Relaxed structures: amorphous As38Te46Se16

A learned potential made each cell by melting and quenching, and DFT then relaxed it at 0 K.

A cell of the glass, with its volume free (38 As, 16 Se and 46 Te atoms), relaxed in r2SCAN+rVV10:
100
Lattice="14.8123 0 0 0 14.8123 0 0 0 14.8123" pbc="T T T"
Te 2.78 1.301 0.016
Te 8.701 7.905 0.309
As 4.62 8.542 0.797
As 12.143 14.32 0.929
As 11.519 9.61 1.025
As 4.949 12.3 1.093
Te 8.517 12.586 1.08
Te 2.55 4.54 1.176
Te 9.231 2.222 1.329
As 13.024 11.521 1.397
Te 2.231 7.328 1.465
As 12.288 4.596 2.137
Te 6.842 5.419 2.161
Te 0.302 10.103 2.156
Te 1.732 14.661 2.275
As 12.782 8.015 2.41
Te 13.091 1.388 2.461
As 10.272 13.931 2.486
Te 10.537 6.5 2.567
Te 6.852 2.666 2.704
Te 4.407 10.325 2.706
As 4.392 14.138 2.748
As 10.96 2.807 3.217
Se 7.105 13.918 3.413
Te 11.837 12.069 3.677
Te 3.801 5.89 3.913
Te 0.734 3.274 4.589
As 12.842 9.195 4.583
Se 3.949 12.8 4.762
Se 7.317 6.801 5.197
Te 0.08 7.621 5.192
As 5.908 8.675 5.154
As 10.839 8.014 5.446
Te 7.668 10.595 5.55
As 6.35 12.946 5.465
Te 0.843 13.781 5.509
Te 5.605 3.437 5.749
As 2.098 5.224 5.786
Te 8.685 1.007 5.942
As 9.767 4.582 5.962
Te 1.488 9.824 6.043
Te 12.142 5.775 6.071
Te 13.408 0.394 6.474
As 2.323 0.941 6.475
Se 10.263 12.946 6.731
As 0.32 2.333 7.043
As 6.311 1.237 7.126
Se 3.602 4.013 7.312
Te 4.341 8.469 7.33
As 12.058 11.411 7.252
Te 8.564 6.344 7.546
Te 10.33 2.559 7.564
Te 10.559 9.279 7.753
Te 5.311 11.291 8.237
As 2.808 12.259 8.648
Te 0.558 9.421 8.691
As 12.593 7.226 8.758
Te 3.172 0.029 8.936
As 7.356 2.667 8.855
Se 14.197 5.33 8.936
Se 6.928 13.526 8.874
As 9.133 12.646 8.957
As 1.974 7.181 9.243
As 5.564 7.006 9.289
Te 14.323 13.577 9.489
Se 12.358 11.874 9.593
Se 7.288 8.645 9.679
Te 10.521 5.915 9.96
Te 10.201 14.799 10.053
Te 5.196 2.968 10.376
As 7.842 1.028 10.676
Te 0.489 1.805 10.789
Se 3.79 7.668 10.821
Se 13.454 8.345 10.827
As 0.246 6.452 10.917
As 2.798 11.441 10.988
Te 12.857 2.994 11.161
As 6.899 4.765 11.277
As 8.731 7.528 11.267
Se 10.167 9.44 11.41
Te 2.146 3.986 11.58
Te 0.372 12.223 11.779
Te 8.793 3.02 12.22
As 8.546 11.039 12.286
As 3.253 13.484 12.365
Se 5.626 13.705 12.606
Se 5.872 5.494 13.344
Te 11.062 0.443 13.529
Te 6.874 9.406 13.598
As 3.55 9.686 13.632
As 12.93 2.276 13.683
As 1.619 8.065 13.7
Te 0.688 4.543 13.883
Se 10.136 11.853 13.876
Se 12.764 8.543 14.046
As 14.801 9.786 14.294
Te 11.684 4.503 14.401
Te 5.436 0.665 14.597
As 7.903 5.35 14.596
Te 2.604 12.032 14.624

A cell of the glass, with its volume free (38 As, 16 Se and 46 Te atoms), relaxed in r2SCAN+rVV10:
100
Lattice="14.6928 0 0 0 14.6928 0 0 0 14.6928" pbc="T T T"
As 0.699 12.071 0.123
Se 6.796 3.506 0.317
Te 14.089 4.511 0.294
Te 10.059 6.39 0.523
Se 10.36 9.193 0.562
As 9.338 12.514 0.591
Te 9.482 0.458 0.653
Se 4.332 6.254 0.809
Te 0.979 2.327 1.05
As 4.585 3.844 1.078
Se 10.332 3.763 1.111
As 6.641 6.607 1.323
Te 6.477 9.217 1.256
Te 1.214 7.256 1.844
Te 6.107 12.693 2.046
Te 5.958 0.729 2.303
Te 1.308 11.709 2.681
Te 12.858 1.692 2.908
Te 13.852 8.742 2.964
As 12.316 12.267 3.102
Te 3.302 0.445 3.203
Te 9.73 12.188 3.207
Se 7.595 9.187 3.55
Te 11.935 6.888 3.721
Se 2.261 4.271 3.835
Te 8.917 1.537 4.135
Te 3.654 8.971 4.081
As 11.036 3.084 4.281
As 5.697 5.93 4.4
As 12.746 14.319 4.484
Te 0.619 13.759 4.561
As 2.781 2.233 5.078
Te 8.127 5.269 5.118
As 5.935 8.303 5.104
Te 3.782 11.477 5.281
Te 12.776 11.142 5.497
Se 5.023 2.839 5.827
As 13.761 4.187 5.787
Te 6.44 13.905 5.773
As 2.302 5.584 5.862
Te 10.539 9.552 6.099
Te 12.94 6.632 6.322
As 8.546 11.402 6.429
As 10.228 13.274 6.409
As 8.586 0.522 6.558
As 4.677 5.101 6.56
Te 11.865 2.595 6.737
Te 8.378 7.2 7.096
As 1.445 9.26 7.101
Te 1.062 3.872 7.526
As 3.212 10.941 7.792
Te 3.186 0.39 7.872
Te 13.951 0.197 8.198
As 5.444 13.677 8.231
As 1.364 13.227 8.298
As 10.164 5.655 8.384
Te 14.196 10.455 8.398
Te 5.41 9.661 8.593
Se 2.094 7.653 8.791
Te 8.225 11.668 9.028
Te 10.763 12.937 8.966
Se 8.396 4.169 9.157
Te 6.57 1.103 9.312
As 14.584 6.8 9.385
As 11.314 9.094 9.782
As 9.865 2.426 9.941
Te 3.17 4.856 10.095
Te 12.148 3.826 10.283
Se 7.916 7.758 10.367
As 10.189 6.982 10.511
As 13.705 8.835 10.525
As 13.251 0.469 10.733
As 1.77 13.194 10.773
Te 2.355 10.625 10.89
As 4.995 10.726 11.037
Te 4.897 0.274 11.335
Te 13.97 12.724 11.5
Te 0.657 1.815 11.647
As 0.617 5.661 11.571
Se 10.606 10.373 11.699
Te 5.159 4.188 11.852
Se 8.476 13.508 12.048
Se 9.015 2.497 12.212
Te 5.143 8.531 12.512
As 11.207 4.805 12.578
As 7.785 8.635 12.611
Se 2.084 7.237 12.675
As 10.155 0.384 12.793
Te 12.971 6.786 12.793
As 6.699 14.615 13.248
Te 7.6 6.026 13.579
Te 3.187 3.163 13.653
As 11.972 9.905 13.702
As 0.057 0.631 13.929
Te 5.328 12.534 14.043
As 12.031 3.084 14.221
As 0.71 8.483 14.261
Se 2.056 13.987 14.276
Te 11.799 12.486 14.41
Se 2.351 10.32 14.676

A cell of the glass, with its volume free (38 As, 16 Se and 46 Te atoms), relaxed in r2SCAN+rVV10:
100
Lattice="14.6995 0 0 0 14.6995 0 0 0 14.6995" pbc="T T T"
As 3.289 1.614 0.007
As 5.644 12.153 0.768
As 3.235 12.725 1.096
As 0.658 9.721 1.191
Se 6.565 14.331 1.228
As 7.836 3.461 1.264
Te 9.825 5.173 1.532
Te 1.588 5.746 1.473
Te 11.411 1.013 1.557
Se 8.991 9.604 1.843
Te 5.619 4.922 1.876
Te 4.997 8.67 2.141
Te 4.55 0.943 2.228
As 7.454 7.623 2.183
Te 10.187 13.264 2.218
Te 12.875 7.367 2.519
Te 0.791 0.596 2.714
As 14.135 5.056 2.894
As 6.05 10.972 2.957
Te 13.028 11.488 3.146
Te 8.051 2.086 3.481
Te 2.137 2.854 3.505
As 10.79 4.529 3.913
Te 13.071 0.982 3.969
Te 0.912 11.986 4.002
As 10.833 6.999 4.175
Se 4.556 12.323 4.36
Te 4.936 4.519 4.515
Te 2.041 9.47 4.609
As 10.101 14.074 4.649
Te 7.869 7.608 4.796
As 8.581 4.172 5.012
Se 0.153 5.502 5.194
Te 8.377 12.167 5.245
As 5.315 7.064 5.312
As 13.962 7.725 5.575
As 10.318 10.401 5.606
As 11.914 12.307 5.674
Te 3.503 0.972 5.799
As 3.427 11.115 6.157
Te 6.396 1.091 6.399
Se 11.743 7.199 6.428
As 9.328 2.585 6.854
Te 12.031 2.799 6.916
As 2.56 7.004 6.883
Se 5.265 9.782 6.937
Se 13.686 11.165 7.064
Se 5.711 6.312 7.602
Te 3.253 4.595 7.875
Te 10.741 13.532 7.879
Te 0.73 2.975 8.005
Te 0.301 7.566 8.071
As 10.067 10.57 8.064
Te 6.784 13.822 8.247
Te 2.91 14.23 8.18
As 13.378 4.591 8.345
Te 8.749 8.261 8.422
As 4.069 8.268 8.463
As 12.401 9.786 8.588
Se 8.472 3.616 8.831
Te 1.843 10.136 9.052
As 12.243 0.467 9.339
As 10.233 5.164 9.366
Te 3.773 1.332 10.084
As 12.051 3.582 10.222
As 6.346 0.687 10.328
Te 2.947 12.26 10.592
As 5.618 11.774 10.691
Te 10.103 0.236 10.79
Te 9.027 11.439 10.791
As 8.57 8.814 10.953
Te 12.201 10.811 11.063
Te 14.091 14.067 11.096
Se 6.145 5.009 11.157
As 5.68 8.309 11.287
Te 0.434 2.237 11.375
Se 9.387 5.77 11.525
As 10.837 7.894 11.467
Te 0.721 5.157 11.681
Te 3.115 7.654 11.705
Se 6.235 13.671 12.03
Te 0.062 10.292 12.141
As 4.042 4.318 12.178
Te 12.745 5.251 12.285
Se 5.742 10.336 12.624
As 11.179 1.678 12.684
As 6.464 6.635 12.943
Te 5.402 2.367 13.321
As 12.874 14.646 13.41
Te 9.376 11.86 13.572
As 4.093 6.278 13.734
Se 10.959 8.155 13.843
Se 2.805 14.092 13.834
As 14.589 1.715 13.955
Se 9.458 1.02 14.186
As 8.858 9.343 14.182
Te 0.441 7.547 14.353
Te 2.783 10.461 14.51
Te 12.877 3.601 14.682
Te 13.622 11.215 14.656

A cell of the glass, with its volume free (38 As, 16 Se and 46 Te atoms), relaxed in r2SCAN+rVV10:
100
Lattice="14.6384 0 0 0 14.6384 0 0 0 14.6384" pbc="T T T"
Te 0.751 5.584 0.276
Te 5.797 10.168 0.499
Te 4.204 13.206 0.615
Te 0.067 14.019 0.756
Te 4.69 3.597 1.032
As 13.206 4.255 0.995
Se 1.975 10.672 0.952
Te 11.368 6.135 1.13
Se 7.184 6.423 1.087
Te 2.511 0.653 1.273
As 0.153 9.036 1.261
Se 9.377 9.079 1.423
As 3.718 9.324 1.889
As 4.926 6.017 1.972
Te 7.548 0.884 2.121
As 13.197 0.683 2.509
Se 13.635 10.733 2.576
As 1.484 5.425 2.833
Te 7.463 12.869 2.85
As 7.951 7.811 2.896
As 10.277 10.5 3.128
As 4.802 12.91 3.155
As 13.849 4.578 3.399
Te 0.968 7.929 3.497
Se 10.768 2.586 3.615
Te 0.31 2.204 3.74
As 8.758 3.989 3.706
Se 4.517 10.609 3.821
Te 5.63 2.046 3.877
As 12.286 9.319 4.011
As 10.613 13.527 4.024
Te 9.868 6.335 4.108
Se 13.015 13.711 4.344
Te 5.582 5.718 4.566
Te 1.8 13.592 4.662
As 8.68 10.409 5.016
As 9.866 0.979 5.205
Te 3.704 7.586 5.44
Te 3.271 1.017 5.896
As 12.587 10.94 5.893
Se 8.434 3.86 6.075
As 10.293 12.054 6.054
As 6.835 2.072 6.313
Te 1.513 4.722 6.438
As 9.525 8.454 6.392
Te 12.042 4.75 6.541
Te 1.392 11.56 6.477
Te 11.643 0.771 7.115
Te 14.13 6.546 7.066
Se 7.427 7.533 7.128
As 14.593 2.676 7.358
Te 4.954 3.593 7.413
Te 7.813 13.383 7.532
Te 6.076 10.939 7.558
Se 12.353 9.401 7.788
Te 3.982 12.727 8.12
Te 4.348 8.386 8.161
Te 1.656 8.836 8.429
As 10.066 9.868 8.415
Te 1.873 1.143 8.457
As 8.537 6.107 8.766
Te 10.208 2.196 9.007
As 5.931 14.396 9.013
As 11.752 4.35 9.114
Te 14.104 12.461 9.269
Se 13.974 3.472 9.544
As 6.422 3.313 9.588
Se 3.003 5.431 10.221
Se 6.633 5.678 10.21
Te 9.565 8.088 10.249
Te 10.51 12.617 10.16
As 1.671 11.598 10.415
As 7.137 10.881 10.476
As 4.585 2.289 10.927
As 12.889 0.473 11.133
As 0.759 0.914 11.076
Te 4.732 9.92 11.147
As 6.319 13.157 11.109
As 2.226 7.496 11.288
As 13.593 9.174 11.312
As 12.746 12.715 11.631
Te 8.697 14.305 11.596
Te 14.382 6.679 11.682
Te 9.373 4.004 11.878
Te 2.297 13.688 12.039
As 3.48 4.139 12.187
Se 0.807 10.315 12.32
Se 11.846 3.71 12.627
Se 8.325 10.573 12.757
Te 1.206 2.871 12.87
Te 6.014 1.435 12.98
Te 10.885 7.012 13.138
As 5.701 8.448 13.154
As 12.761 1.576 13.354
Te 12.068 9.484 13.443
Te 3.453 7.198 13.768
As 8.311 12.706 13.795
Te 7.298 3.697 13.959
Te 10.475 0.941 14.542
Te 10.845 12.846 14.613

A cell of the glass, with its volume free (38 As, 16 Se and 46 Te atoms), relaxed in r2SCAN+rVV10:
100
Lattice="14.7257 0 0 0 14.7257 0 0 0 14.7257" pbc="T T T"
Te 1.787 8.386 0.105
Se 6.337 3.203 1.14
Te 7.873 7.262 1.055
Te 14.079 3.389 1.255
Te 5.325 10.505 1.293
Te 10.737 2.264 1.418
Te 11.143 6.053 1.557
As 13.808 5.998 1.665
Te 1.892 0.504 1.84
Te 0.066 9.729 1.75
As 1.84 3.155 2.119
As 6.028 12.85 2.308
As 9.333 11.011 2.425
As 9.09 0.483 2.544
Te 5.534 6.547 2.451
As 11.541 8.372 2.819
As 3.57 9.295 2.851
Te 6.799 1.718 3.162
As 1.853 11.146 3.199
Te 11.478 12.007 3.475
Se 9.29 8.835 3.599
As 3.616 0.647 3.834
Se 7.761 12.16 3.879
As 13.818 5.696 4.133
As 4.33 13.02 4.142
Te 1.707 6.193 4.176
Te 12.339 0.731 4.431
As 10.672 3.578 4.379
Se 8.886 5.21 4.549
Te 1.743 3.465 4.75
As 6.443 7.537 4.691
As 9.798 1.216 4.815
Se 12.594 7.63 4.881
Te 4.707 9.495 5.229
Se 1.732 0.26 5.313
Te 1.135 10.236 5.567
Te 13.802 12.002 6.088
Te 5.45 5.655 6.24
Te 5.945 13.897 6.165
Te 10.039 12.578 6.26
As 7.726 4.335 6.49
Te 5.004 1.737 6.66
As 12.968 1.951 6.706
Se 11.374 3.748 6.738
As 2.851 0.46 7.498
Te 11.174 10.315 7.486
Te 14.25 5.169 7.693
Se 2.474 7.691 7.678
As 7.949 7.842 7.676
Se 0.1 13.573 7.877
As 3.545 11.326 8.041
As 9.606 1.375 8.274
As 8.878 5.604 8.31
Se 11.873 0.613 8.402
Te 12.618 7.304 8.383
Te 1.258 2.375 8.523
Te 6.117 10.846 8.465
Te 8.619 13.692 8.59
Se 3.027 4.223 8.685
Se 9.351 9.308 9.028
As 1.497 6.065 9.213
As 6.01 7.561 9.225
Se 0.376 10.12 9.256
As 2.714 9.395 9.372
Te 6.865 5.092 9.916
As 0.462 12.402 10.04
Te 3.103 12.723 10.23
Se 6.202 1 10.693
Te 9.291 2.276 10.774
As 11.872 3.014 10.866
Te 11.849 11.894 10.94
Te 12.845 7.583 11.1
As 5.93 10.711 11.082
As 7.092 8.544 11.236
Se 3.098 1.777 11.622
Te 0.022 4.107 11.567
As 7.774 12.325 11.58
Te 3.628 6.493 11.801
As 10.694 14.111 11.814
Te 10.512 6.343 11.878
As 5.225 2.708 12.15
Te 12.776 0.97 12.348
As 5.942 13.891 12.286
As 13.487 11.067 12.811
Te 2.569 10.297 12.941
As 11.699 4.255 12.995
As 5.569 7.786 13.024
Te 1.256 14.092 13.14
As 1.631 2.936 13.218
Te 9.557 9.418 13.204
Te 7.177 5.743 13.57
Te 9.356 3.231 13.928
As 8.228 11.652 13.94
Se 7.073 0.17 14.139
Te 3.301 4.828 14.053
Te 10.183 13.367 14.299
As 5.162 1.61 14.442
Te 13.73 13.118 14.409
Te 11.91 9.768 14.537
Te 3.184 12.497 14.518

A cell of the glass, with its volume free (38 As, 16 Se and 46 Te atoms), relaxed in r2SCAN+rVV10:
100
Lattice="14.8491 0 0 0 14.8491 0 0 0 14.8491" pbc="T T T"
Te 12.365 10.822 0.08
Te 11.717 6.657 0.363
Te 1.218 12.14 0.471
Te 9.881 13.206 0.539
Te 0.537 6.598 0.564
Se 3.445 9.215 0.579
Se 0.545 2.998 0.698
As 11.296 0.573 0.897
Te 5.155 5.716 1.306
Te 7.774 6.627 1.478
As 1.22 8.916 1.513
As 2.304 4.155 1.849
Te 4.206 2.295 1.913
Se 13.33 14.727 1.934
Te 2.662 0.064 2.222
Se 8.058 1.783 2.246
As 6.887 14.499 2.328
As 4.586 8.066 2.385
As 12.756 9.681 2.471
As 7.742 10.861 2.494
Te 11.272 3.694 2.776
Te 10.633 8.182 2.943
As 8.812 13.083 2.926
As 10.288 1.29 3.053
Te 5.364 11.463 3.379
Te 2.287 7.657 3.654
As 1.535 3.604 4.15
Te 12.098 11.561 4.2
Te 14.506 5.434 4.414
As 14.697 11.901 4.537
Te 8.921 9.721 4.586
As 6.679 6.362 4.758
Te 6.152 13.815 4.831
As 5.599 4.091 4.879
Te 3.066 14.565 4.925
Se 8.898 5.499 5.191
Te 12.512 3.72 5.275
Te 0.211 0.505 5.48
Te 3.269 5.091 5.533
As 0.13 9.63 5.493
Te 8.458 1.027 6.149
Te 2.601 10.221 6.098
Te 11.028 14.58 6.152
As 14.438 13.083 6.699
Se 5.857 7.071 6.9
As 12.379 7.56 7.055
Te 6.524 9.579 7.057
Te 6.393 3.349 7.289
As 8.41 5.195 7.507
Te 0.677 2.427 7.582
Te 3.353 1.25 7.808
Te 13.742 9.686 7.795
Te 1.878 12.314 7.806
Se 10.254 8.223 8.013
Se 5.382 14.069 7.965
Se 8.401 12.491 8.084
As 10.775 12.819 8.088
Te 10.371 3.567 8.2
As 7.579 14.736 8.468
Te 13.26 5.881 8.931
As 0.864 6.856 9.013
Te 5.067 10.014 9.393
Te 1.628 4.494 9.921
As 4.194 5.307 9.926
As 10.701 14.536 9.88
As 10.194 6.9 10.041
Te 13.292 14.685 10.005
Se 8.754 3.28 10.196
As 3.316 1.734 10.396
Te 7.601 7.011 10.422
As 1.236 10.075 10.355
As 5.307 3.176 10.616
As 7.35 9.624 10.711
As 13.221 2.356 10.835
As 4.431 14.479 11.067
Se 1.217 7.816 11.211
Te 2.057 13.512 11.621
Te 14.088 11.246 11.673
As 10.369 4.136 11.826
Te 10.988 8.72 11.769
Te 10.296 12.825 11.846
As 7.662 13.032 11.8
Te 3.115 10.977 12.048
Se 4.367 6.122 12.193
Se 0.211 1.906 12.34
Se 11.4 2.035 12.398
Se 13.655 5.048 12.604
Te 7.542 0.614 12.823
Te 4.693 3.704 13.154
Te 6.551 9.49 13.218
As 5.004 0.469 13.325
As 0.907 4.054 13.338
As 13.646 7.312 13.53
As 8.064 6.441 13.696
Se 9.057 4.2 13.82
As 14.751 10.193 13.992
As 7.283 11.925 14.022
As 9.858 8.176 14.083
Te 4.874 12.919 14.436
Te 14.607 14.267 14.564
